Relaxed structures: P63/mmc V2AlC(0001) on Fm-3m Cu(100)

7 cells of V2AlC(0001) on 8 of Cu(100), with [1-100] along [011]; the film is strained by +1.2% and +0.2% in the plane and −0.4% along its normal. The learned potential PET-MAD placed the film on the substrate, for up to three pairs of terminations. DFT then relaxed up to 6 Å on each side of the interface, with the rest of the substrate held and the rest of the film rigid, and the same atoms of each slab alone.

The interface (14 Al, 14 C, 56 Cu and 28 V atoms), relaxed in r2SCAN+rVV10:
112
Lattice="-5.0479 0 0 -2.5239 -10.0957 0 0 0 38.4" pbc="T T F"
Cu -5.048 -7.573 7.428
Cu -2.524 -7.573 7.428
Cu -5.048 -5.049 7.428
Cu -2.524 -5.049 7.428
Cu -5.048 -2.525 7.428
Cu -2.524 -2.525 7.428
Cu -2.524 -0.001 7.428
Cu 0 -0.001 7.428
Cu -6.311 -8.835 9.146
Cu -3.787 -8.835 9.146
Cu -6.311 -6.311 9.146
Cu -3.787 -6.311 9.146
Cu -3.787 -3.787 9.146
Cu -1.263 -3.787 9.146
Cu -3.787 -1.263 9.146
Cu -1.263 -1.263 9.146
Cu -5.047 -7.571 10.924
Cu -2.523 -7.571 10.924
Cu -5.047 -5.047 10.924
Cu -2.523 -5.047 10.924
Cu -5.047 -2.523 10.924
Cu -2.523 -2.523 10.924
Cu -2.523 0.001 10.924
Cu 0.001 0.001 10.924
Cu -6.31 -8.834 12.678
Cu -3.786 -8.834 12.678
Cu -6.31 -6.31 12.678
Cu -3.786 -6.31 12.678
Cu -3.786 -3.786 12.678
Cu -1.262 -3.786 12.678
Cu -3.786 -1.262 12.678
Cu -1.262 -1.262 12.678
Cu -5.059 -10.093 14.448
Cu -5.054 -7.568 14.451
Cu -2.518 -7.572 14.456
Cu -5.045 -5.047 14.455
Cu -2.522 -5.048 14.456
Cu -5.041 -2.526 14.456
Cu -2.53 -2.524 14.451
Cu -5.041 -0.002 14.455
Cu -6.305 -8.831 16.248
Cu -3.793 -8.836 16.195
Cu -6.303 -6.304 16.238
Cu -3.784 -6.314 16.217
Cu -3.778 -3.791 16.238
Cu -1.26 -3.781 16.216
Cu -3.78 -1.264 16.249
Cu -1.27 -1.26 16.195
Cu -2.553 -7.607 18.002
Cu -5.02 -7.545 18.02
Cu -2.518 -5.091 18.015
Cu -5.043 -5.005 18.015
Cu -5.076 -2.488 18.002
Cu -2.494 -2.55 18.022
Cu -2.489 0.001 18.021
Cu -0.044 0.001 17.996
V -6.357 -10.085 20.124
V -3.828 -8.674 20.078
V -6.356 -7.153 20.114
V -3.83 -5.821 20.095
V -1.306 -4.259 20.095
V -3.833 -2.922 20.115
V -1.305 -1.408 20.079
C -2.99 -10.089 21.209
C -5.52 -8.634 21.167
C -2.989 -7.222 21.201
C -5.515 -5.737 21.185
C -2.991 -4.342 21.184
C -5.513 -2.859 21.202
C -2.996 -1.445 21.167
V -4.673 -10.088 22.305
V -7.193 -8.646 22.307
V -4.671 -7.207 22.305
V -2.146 -5.76 22.308
V -4.669 -4.323 22.307
V -2.148 -2.875 22.307
V -4.669 -1.437 22.307
Al -6.345 -10.089 24.457
Al -3.821 -8.647 24.457
Al -6.345 -7.205 24.457
Al -3.821 -5.763 24.457
Al -1.297 -4.32 24.457
Al -3.821 -2.878 24.457
Al -1.297 -1.436 24.457
V -4.667 -10.087 26.599
V -7.191 -8.645 26.599
V -4.667 -7.203 26.599
V -2.143 -5.761 26.599
V -4.667 -4.318 26.599
V -2.143 -2.876 26.599
V -4.667 -1.434 26.599
C -2.985 -10.086 27.723
C -5.509 -8.644 27.723
C -2.985 -7.202 27.723
C -5.509 -5.76 27.723
C -2.985 -4.317 27.723
C -5.509 -2.875 27.723
C -2.985 -1.433 27.723
V -6.351 -10.088 28.838
V -3.828 -8.645 28.838
V -6.351 -7.203 28.838
V -3.828 -5.761 28.838
V -1.304 -4.319 28.838
V -3.828 -2.876 28.838
V -1.304 -1.434 28.838
Al -4.667 -10.085 31.038
Al -7.191 -8.643 31.038
Al -4.667 -7.201 31.038
Al -2.143 -5.758 31.038
Al -4.667 -4.316 31.038
Al -2.143 -2.874 31.038
Al -4.667 -1.432 31.038

The strained slab of P63/mmc V2AlC(0001) alone (14 Al, 14 C and 28 V atoms), relaxed in r2SCAN+rVV10:
56
Lattice="-5.0479 0 0 -2.5239 -10.0957 0 0 0 24" pbc="T T F"
V -6.362 -10.087 6.538
V -3.838 -8.645 6.538
V -6.362 -7.203 6.538
V -3.838 -5.76 6.538
V -1.314 -4.318 6.538
V -3.838 -2.876 6.538
V -1.314 -1.434 6.538
C -2.99 -10.088 7.565
C -5.514 -8.646 7.565
C -2.99 -7.204 7.565
C -5.514 -5.762 7.565
C -2.99 -4.319 7.565
C -5.514 -2.877 7.565
C -2.99 -1.435 7.565
V -4.67 -10.09 8.709
V -7.194 -8.648 8.709
V -4.67 -7.205 8.709
V -2.146 -5.763 8.709
V -4.67 -4.321 8.709
V -2.146 -2.879 8.709
V -4.67 -1.437 8.709
Al -6.347 -10.09 10.872
Al -3.823 -8.647 10.872
Al -6.347 -7.205 10.872
Al -3.823 -5.763 10.872
Al -1.299 -4.321 10.872
Al -3.823 -2.878 10.872
Al -1.299 -1.436 10.872
V -4.669 -10.088 13.013
V -7.193 -8.645 13.013
V -4.669 -7.203 13.013
V -2.146 -5.761 13.013
V -4.669 -4.319 13.013
V -2.146 -2.876 13.013
V -4.669 -1.434 13.013
C -2.988 -10.087 14.137
C -5.511 -8.645 14.137
C -2.988 -7.202 14.137
C -5.511 -5.76 14.137
C -2.988 -4.318 14.137
C -5.511 -2.876 14.137
C -2.988 -1.433 14.137
V -6.354 -10.088 15.252
V -3.83 -8.646 15.252
V -6.354 -7.203 15.252
V -3.83 -5.761 15.252
V -1.306 -4.319 15.252
V -3.83 -2.877 15.252
V -1.306 -1.434 15.252
Al -4.669 -10.085 17.452
Al -7.193 -8.643 17.452
Al -4.669 -7.201 17.452
Al -2.145 -5.759 17.452
Al -4.669 -4.316 17.452
Al -2.145 -2.874 17.452
Al -4.669 -1.432 17.452

The interface (14 Al, 14 C, 56 Cu and 28 V atoms), relaxed in r2SCAN+rVV10:
112
Lattice="-5.0479 0 0 -2.5239 -10.0957 0 0 0 38.4" pbc="T T F"
Cu -5.048 -7.573 7.503
Cu -2.524 -7.573 7.503
Cu -5.048 -5.049 7.503
Cu -2.524 -5.049 7.503
Cu -5.048 -2.525 7.503
Cu -2.524 -2.525 7.503
Cu -2.524 -0.001 7.503
Cu 0 -0.001 7.503
Cu -6.311 -8.835 9.221
Cu -3.787 -8.835 9.221
Cu -6.311 -6.311 9.221
Cu -3.787 -6.311 9.221
Cu -3.787 -3.787 9.221
Cu -1.263 -3.787 9.221
Cu -3.787 -1.263 9.221
Cu -1.263 -1.263 9.221
Cu -5.047 -7.571 10.999
Cu -2.523 -7.571 10.999
Cu -5.047 -5.047 10.999
Cu -2.523 -5.047 10.999
Cu -5.047 -2.523 10.999
Cu -2.523 -2.523 10.999
Cu -2.523 0.001 10.999
Cu 0.001 0.001 10.999
Cu -6.31 -8.834 12.753
Cu -3.786 -8.834 12.753
Cu -6.31 -6.31 12.753
Cu -3.786 -6.31 12.753
Cu -3.786 -3.786 12.753
Cu -1.262 -3.786 12.753
Cu -3.786 -1.262 12.753
Cu -1.262 -1.262 12.753
Cu -7.569 -10.095 14.54
Cu -5.043 -7.573 14.522
Cu -2.517 -7.571 14.531
Cu -5.041 -5.047 14.531
Cu -2.518 -5.048 14.523
Cu -5.045 -2.522 14.54
Cu -2.525 -2.524 14.522
Cu -2.525 -0.002 14.522
Cu -6.286 -8.847 16.312
Cu -3.793 -8.817 16.293
Cu -6.292 -6.33 16.298
Cu -3.769 -6.29 16.297
Cu -3.765 -3.774 16.312
Cu -1.269 -3.801 16.294
Cu -3.767 -1.262 16.323
Cu -1.282 -1.261 16.295
Cu -5.019 -10.044 18.148
Cu -2.509 -7.654 18.093
Cu -5.007 -7.467 18.133
Cu -2.484 -5.151 18.133
Cu -5.036 -4.968 18.092
Cu -2.498 -2.569 18.148
Cu -5.079 -2.499 18.077
Cu -0.027 -0.028 18.076
Al -3.861 -8.547 20.089
Al -6.405 -6.916 20.137
Al -3.882 -5.682 20.14
Al -1.337 -4.056 20.087
Al -1.326 -1.254 20.067
Al -6.409 -9.856 20.185
Al -3.886 -2.736 20.187
V -4.746 -9.913 22.266
V -2.23 -8.448 22.267
V -4.753 -7.038 22.265
V -2.227 -5.562 22.264
V -4.754 -4.15 22.268
V -2.221 -2.688 22.266
V -4.754 -1.251 22.268
C -3.071 -9.901 23.376
C -5.6 -8.469 23.377
C -3.075 -7.013 23.375
C -5.599 -5.586 23.376
C -3.076 -4.13 23.377
C -5.595 -2.697 23.376
C -3.076 -1.252 23.378
V -6.445 -9.904 24.496
V -3.923 -8.461 24.496
V -6.447 -7.019 24.495
V -3.922 -5.577 24.496
V -1.399 -4.135 24.496
V -3.921 -2.692 24.496
V -1.398 -1.25 24.497
Al -4.77 -9.904 26.636
Al -2.246 -8.462 26.636
Al -4.77 -7.02 26.636
Al -2.246 -5.577 26.636
Al -4.77 -4.135 26.636
Al -2.246 -2.693 26.636
Al -4.77 -1.251 26.636
V -6.447 -9.903 28.783
V -3.923 -8.461 28.783
V -6.447 -7.019 28.783
V -3.923 -5.577 28.783
V -1.399 -4.134 28.783
V -3.923 -2.692 28.783
V -1.399 -1.25 28.783
C -3.083 -9.904 29.906
C -5.607 -8.462 29.906
C -3.083 -7.02 29.906
C -5.607 -5.577 29.906
C -3.083 -4.135 29.906
C -5.607 -2.693 29.906
C -3.083 -1.251 29.906
V -4.764 -9.906 30.959
V -2.24 -8.463 30.959
V -4.764 -7.021 30.959
V -2.24 -5.579 30.959
V -4.764 -4.137 30.959
V -2.24 -2.695 30.959
V -4.764 -1.252 30.959

The strained slab of P63/mmc V2AlC(0001) alone (14 Al, 14 C and 28 V atoms), relaxed in r2SCAN+rVV10:
56
Lattice="-5.0479 0 0 -2.5239 -10.0957 0 0 0 24" pbc="T T F"
Al -6.403 -9.908 6.625
Al -3.879 -8.466 6.625
Al -6.403 -7.024 6.625
Al -3.88 -5.582 6.625
Al -1.356 -4.139 6.625
Al -3.88 -2.697 6.625
Al -1.356 -1.255 6.625
V -4.726 -9.906 8.757
V -2.202 -8.463 8.757
V -4.726 -7.021 8.757
V -2.202 -5.579 8.757
V -4.726 -4.137 8.758
V -2.202 -2.694 8.757
V -4.726 -1.252 8.757
C -3.047 -9.907 9.877
C -5.571 -8.465 9.877
C -3.047 -7.023 9.877
C -5.571 -5.58 9.877
C -3.047 -4.138 9.877
C -5.571 -2.696 9.877
C -3.047 -1.254 9.877
V -6.416 -9.908 10.992
V -3.892 -8.465 10.992
V -6.416 -7.023 10.992
V -3.892 -5.581 10.992
V -1.368 -4.139 10.992
V -3.892 -2.696 10.992
V -1.368 -1.254 10.992
Al -4.741 -9.907 13.128
Al -2.217 -8.465 13.128
Al -4.741 -7.022 13.128
Al -2.217 -5.58 13.128
Al -4.741 -4.138 13.128
Al -2.217 -2.696 13.128
Al -4.741 -1.254 13.128
V -6.418 -9.906 15.274
V -3.894 -8.464 15.274
V -6.418 -7.022 15.274
V -3.894 -5.579 15.274
V -1.37 -4.137 15.274
V -3.894 -2.695 15.274
V -1.37 -1.253 15.274
C -3.053 -9.907 16.398
C -5.577 -8.465 16.398
C -3.053 -7.023 16.398
C -5.577 -5.58 16.398
C -3.053 -4.138 16.398
C -5.577 -2.696 16.398
C -3.053 -1.254 16.398
V -4.734 -9.909 17.451
V -2.21 -8.466 17.451
V -4.734 -7.024 17.451
V -2.21 -5.582 17.451
V -4.734 -4.14 17.451
V -2.21 -2.697 17.451
V -4.734 -1.255 17.451
